Relaxed structures from a DFT study of interstitial S at the asymmetric 70° grain boundary (10 -6 -4 1)/(8 -6 -2 -9) in hcp Ru

They can include metastable forms and reference structures, such as a clean host or a free molecule. Learned potentials proposed many of the starting structures, and made any amorphous part.

The boundary with its guest (Ru236S2), relaxed in r2SCAN:
238
Lattice="9.7382 0 0.0023 4.1066 10.3436 -0.0047 2 -5.097 32.4877" pbc="T T T"
Ru 10.281 10.178 0.013
Ru 6.545 8.139 0.324
Ru 3.911 8.486 0.29
Ru 9.913 6.44 0.538
Ru 2.791 6.11 0.57
Ru 8.807 4.067 0.813
Ru 6.176 4.416 0.78
Ru 2.444 2.374 1.027
Ru 5.064 2.041 1.085
Ru 8.419 0.349 1.293
Ru 1.316 0.015 1.377
Ru 8.789 8.661 1.594
Ru 11.399 8.321 1.656
Ru 5.035 6.615 1.849
Ru 7.663 6.286 1.926
Ru 3.929 4.247 2.143
Ru 11.062 4.577 2.109
Ru 9.94 2.19 2.399
Ru 7.319 2.559 2.395
Ru 6.169 0.205 2.667
Ru 3.539 0.509 2.689
Ru 3.922 8.827 2.928
Ru 6.521 8.488 2.969
Ru 9.942 6.801 3.23
Ru 12.523 6.475 3.25
Ru 8.826 4.421 3.459
Ru 6.189 4.756 3.482
Ru 5.063 2.421 3.718
Ru 2.438 2.678 3.725
Ru 8.386 0.703 3.907
Ru 1.26 0.282 4.138
Ru 8.896 9.009 4.207
Ru 11.447 8.695 4.436
Ru 4.994 6.918 4.494
Ru 7.639 6.663 4.552
Ru 3.92 4.592 4.783
Ru 11.034 4.937 4.815
Ru 9.942 2.567 4.992
Ru 7.294 2.938 5.06
Ru 3.7 0.859 5.334
Ru 6.264 0.584 5.448
Ru 9.798 7.163 5.922
Ru 8.771 4.828 6.011
Ru 12.33 6.907 6.137
Ru 7.441 8.749 6.183
Ru 8.946 0.214 6.303
Ru 5.054 2.854 6.305
Ru 6.17 5.283 6.274
Ru 4.936 8.459 6.255
Ru 2.382 2.947 6.44
Ru 1.761 0.391 6.773
Ru 10.96 9.077 7.112
Ru 3.718 4.974 7.224
Ru 9.636 2.405 7.431
Ru 10.825 4.964 7.498
Ru 7.078 1.825 7.685
Ru 7.838 6.823 7.91
Ru 4.267 1.513 8.217
Ru 8.054 4.262 8.219
Ru 13.139 8.622 8.151
Ru 4.695 -1.075 8.344
Ru 5.236 6.565 8.474
Ru 5.556 3.859 8.63
Ru 6.252 8.931 8.631
Ru 1.684 1.301 8.987
Ru 2.811 3.596 9.142
Ru 12.24 6.269 9.091
Ru 8.874 0.834 9.327
Ru 9.605 5.843 9.635
Ru 6.215 0.482 9.81
Ru 9.989 3.245 9.782
Ru 10.69 8.249 9.852
Ru 7.368 2.787 10.248
Ru 6.973 5.454 10.198
S 13.504 8.587 10.245
Ru 3.6 0.09 10.433
Ru 8.106 7.842 10.412
Ru 4.366 5.103 10.649
Ru 4.729 2.459 10.727
Ru 10.814 -0.197 11.015
Ru 5.553 7.452 11.028
Ru 11.495 4.749 11.268
Ru 11.89 2.161 11.381
Ru 8.046 -0.594 11.583
Ru 12.579 7.066 11.628
Ru 9.235 1.762 11.84
Ru 8.86 4.389 11.794
Ru 5.489 -0.978 12.024
Ru 9.987 6.76 12.076
Ru 6.239 3.999 12.321
Ru 6.577 1.395 12.357
Ru 2.887 -1.356 12.598
Ru 7.365 6.373 12.652
Ru 4.005 1.015 12.914
Ru 3.641 3.645 12.868
Ru 10.001 -1.708 13.17
Ru 4.747 6.006 13.167
Ru 10.726 3.272 13.415
Ru 11.114 0.659 13.468
Ru 7.363 -2.083 13.69
Ru 11.848 5.635 13.737
Ru 8.107 2.892 13.931
Ru 8.49 0.284 14.011
Ru 8.862 7.893 14.203
Ru 9.235 5.283 14.251
Ru 5.869 -0.082 14.514
Ru 5.495 2.537 14.477
Ru 6.232 7.523 14.746
Ru 6.613 4.912 14.781
Ru 2.876 2.167 15.016
Ru 3.249 -0.458 15.055
Ru 3.994 4.538 15.327
Ru 13.353 7.147 15.281
Ru 10.362 -0.813 15.603
Ru 9.986 1.795 15.555
Ru 10.725 6.782 15.828
Ru 11.108 4.168 15.867
Ru 7.739 -1.188 16.14
Ru 7.364 1.432 16.095
Ru 8.113 6.417 16.344
Ru 8.488 3.797 16.39
Ru 4.744 1.061 16.618
Ru 5.127 -1.553 16.657
Ru 5.866 3.434 16.929
Ru 5.49 6.042 16.881
Ru 2.499 -1.918 17.203
Ru 11.858 0.691 17.158
Ru 12.603 5.687 17.429
Ru 12.977 3.062 17.468
Ru 9.62 -2.294 17.738
Ru 9.239 0.317 17.704
Ru 10.358 2.692 18.008
Ru 9.983 5.311 17.97
Ru 6.617 -0.055 18.234
Ru 6.99 -2.664 18.281
Ru 7.362 4.945 18.473
Ru 7.746 2.337 18.553
Ru 4.004 -0.406 18.748
Ru 8.49 7.311 18.794
Ru 4.738 4.57 19.016
Ru 5.127 1.957 19.07
Ru 11.106 -0.777 19.318
Ru 5.852 6.937 19.315
Ru 12.212 1.584 19.616
Ru 11.847 4.214 19.571
Ru 8.487 -1.144 19.833
Ru 12.965 6.585 19.886
Ru 9.276 3.833 20.128
Ru 9.613 1.23 20.163
Ru 5.866 -1.531 20.408
Ru 10.364 6.207 20.46
Ru 6.617 3.467 20.644
Ru 6.992 0.84 20.691
Ru 3.273 -1.837 20.856
Ru 7.806 5.823 20.902
Ru 3.962 3.068 21.103
Ru 4.357 0.48 21.216
Ru 10.299 -2.223 21.456
Ru 5.039 5.426 21.469
Ru 11.486 0.126 21.836
Ru 11.124 2.77 21.758
Ru 7.746 -2.614 22.072
Ru 12.252 5.139 22.052
S 2.341 -3.34 22.24
Ru 8.484 2.442 22.236
Ru 8.879 -0.225 22.287
Ru 5.162 -3.02 22.633
Ru 5.863 1.984 22.703
Ru 9.637 4.747 22.674
Ru 6.247 -0.614 22.85
Ru 6.979 4.395 23.158
Ru 13.041 1.633 23.343
Ru 3.612 -1.04 23.394
Ru 14.169 3.928 23.498
Ru 9.6 -3.703 23.854
Ru 10.296 1.369 23.855
Ru 10.616 -1.336 24.01
Ru 11.157 6.304 24.14
Ru 2.714 -3.393 24.333
Ru 7.799 0.967 24.265
Ru 11.585 3.716 24.267
Ru 8.015 -1.594 24.575
Ru 8.775 3.404 24.8
Ru 5.027 0.264 24.986
Ru 6.216 2.824 25.053
Ru 12.135 0.255 25.261
Ru 4.892 -3.848 25.372
Ru 14.091 4.838 25.711
Ru 13.47 2.282 26.044
Ru 10.917 -3.23 26.23
Ru 9.682 -0.054 26.211
Ru 10.798 2.375 26.18
Ru 6.907 5.015 26.182
Ru 8.411 -3.52 26.302
Ru 3.522 -1.678 26.347
Ru 7.082 0.4 26.474
Ru 6.054 -1.934 26.562
Ru 9.589 4.645 27.037
Ru 12.153 4.37 27.15
Ru 8.558 2.291 27.424
Ru 5.91 2.662 27.493
Ru 4.819 0.292 27.67
Ru 11.933 0.637 27.701
Ru 8.213 -1.434 27.933
Ru 4.405 -3.466 28.048
Ru 10.858 -1.689 27.991
Ru 6.956 -3.78 28.278
Ru 14.593 4.947 28.346
Ru 7.467 4.526 28.577
Ru 13.414 2.551 28.759
Ru 10.789 2.808 28.766
Ru 9.664 0.473 29.002
Ru 7.027 0.808 29.026
Ru 3.33 -1.246 29.234
Ru 5.91 -1.572 29.255
Ru 9.332 -3.259 29.516
Ru 11.931 -3.598 29.557
Ru 12.314 4.72 29.796
Ru 9.684 5.024 29.818
Ru 8.534 2.67 30.09
Ru 5.912 3.038 30.086
Ru 11.923 0.982 30.341
Ru 4.79 0.652 30.375
Ru 10.817 -1.386 30.635
Ru 8.19 -1.057 30.559
Ru 4.453 -3.092 30.828
Ru 7.063 -3.432 30.89
Ru 14.537 5.214 31.108
Ru 7.433 4.88 31.191
Ru 10.789 3.188 31.4
Ru 13.409 2.855 31.458
Ru 9.676 0.813 31.705
Ru 7.045 1.162 31.671
Ru 5.939 -1.211 31.947
Ru 13.061 -0.881 31.914
Ru 11.941 -3.257 32.195
Ru 9.308 -2.911 32.161
Ru 5.571 -4.949 32.472
